Relaxed surfaces of PbPo (Fm-3m)

Miller indices refer to the conventional cell with roughly a = 6.6 Å. A slab's termination, or an adsorbate's site, needn't be the most stable one. Unless it was free, the lattice is the bulk crystal's, which may come from another functional.

A (100) slab (3 Pb and 3 Po atoms), relaxed in r2SCAN+rVV10:
6
Lattice="4.6793 0 0 0 4.6793 0 0 0 21.0375" pbc="T T F"
Po 2.34 2.34 7.224
Pb 0 0 7.36
Po 0 0 10.519
Pb 2.34 2.34 10.519
Pb 0 0 13.677
Po 2.34 2.34 13.814

A (100) slab with O added as an adsorbate (1 O, 6 Pb and 6 Po atoms), relaxed in r2SCAN+rVV10 with the first 8 atoms held:
13
Lattice="4.6793 4.6793 0 -4.6793 4.6793 0 0 0 21.0375" pbc="T T F"
Po -2.34 2.34 5.974
Po 2.34 2.34 5.974
Pb 0 0 6.11
Pb 0 4.679 6.11
Po 0 0 9.269
Pb -2.34 2.34 9.269
Pb 2.34 2.34 9.269
Po 0 4.679 9.269
Pb -4.224 4.345 12.503
Pb -0.467 4.347 12.503
Po 2.338 6.471 12.625
Po 2.336 2.809 12.966
O -2.347 5.381 13.324

A (100) slab with O added as an adsorbate (1 O, 6 Pb and 6 Po atoms), relaxed in r2SCAN+rVV10 with the first 8 atoms held:
13
Lattice="4.6793 4.6793 0 -4.6793 4.6793 0 0 0 21.0375" pbc="T T F"
Po -2.34 2.34 5.974
Po 2.34 2.34 5.974
Pb 0 0 6.11
Pb 0 4.679 6.11
Po 0 0 9.269
Pb -2.34 2.34 9.269
Pb 2.34 2.34 9.269
Po 0 4.679 9.269
Pb 0.2 1.052 12.345
Pb 0.209 4.933 12.481
Po -2.395 2.545 12.579
Po -1.903 7.423 12.735
O -0.322 8.658 13.361

A (100) slab with O added as an adsorbate (1 O, 6 Pb and 6 Po atoms), relaxed in r2SCAN+rVV10 with the first 8 atoms held:
13
Lattice="4.6793 4.6793 0 -4.6793 4.6793 0 0 0 21.0375" pbc="T T F"
Po -2.34 2.34 5.974
Po 2.34 2.34 5.974
Pb 0 0 6.11
Pb 0 4.679 6.11
Po 0 0 9.269
Pb -2.34 2.34 9.269
Pb 2.34 2.34 9.269
Po 0 4.679 9.269
O 0 2.623 9.353
Pb -0.001 0.139 12.418
Pb -0.001 4.91 12.494
Po -2.322 2.479 12.567
Po 2.32 2.48 12.567

A (100) slab with S added as an adsorbate (6 Pb, 6 Po and 1 S atoms), relaxed in r2SCAN+rVV10 with the first 8 atoms held:
13
Lattice="4.6793 4.6793 0 -4.6793 4.6793 0 0 0 21.0375" pbc="T T F"
Po -2.34 2.34 5.974
Po 2.34 2.34 5.974
Pb 0 0 6.11
Pb 0 4.679 6.11
Po 0 0 9.269
Pb -2.34 2.34 9.269
Pb 2.34 2.34 9.269
Po 0 4.679 9.269
Po -2.343 2.456 12.633
Po 2.335 3.156 12.71
Pb -4.229 4.986 12.677
Pb -0.456 4.983 12.674
S -2.34 6.047 14.507

A (100) slab with S added as an adsorbate (6 Pb, 6 Po and 1 S atoms), relaxed in r2SCAN+rVV10 with the first 8 atoms held:
13
Lattice="4.6793 4.6793 0 -4.6793 4.6793 0 0 0 21.0375" pbc="T T F"
Po -2.34 2.34 5.974
Po 2.34 2.34 5.974
Pb 0 0 6.11
Pb 0 4.679 6.11
Po 0 0 9.269
Pb -2.34 2.34 9.269
Pb 2.34 2.34 9.269
Po 0 4.679 9.269
Pb -4.362 4.451 12.502
Po 2.612 6.715 12.599
Po -1.808 6.604 12.655
Pb 0.479 4.08 12.826
S 1.758 2.762 14.742

A (100) slab (6 Pb and 6 Po atoms), relaxed in r2SCAN+rVV10 with the first 8 atoms held:
12
Lattice="4.6793 4.6793 0 -4.6793 4.6793 0 0 0 21.0375" pbc="T T F"
Po -2.34 2.34 5.974
Po 2.34 2.34 5.974
Pb 0 0 6.11
Pb 0 4.679 6.11
Po 0 0 9.269
Pb -2.34 2.34 9.269
Pb 2.34 2.34 9.269
Po 0 4.679 9.269
Pb -4.607 4.688 12.472
Pb 0.072 4.68 12.472
Po -2.297 2.342 12.599
Po -2.294 7.021 12.601
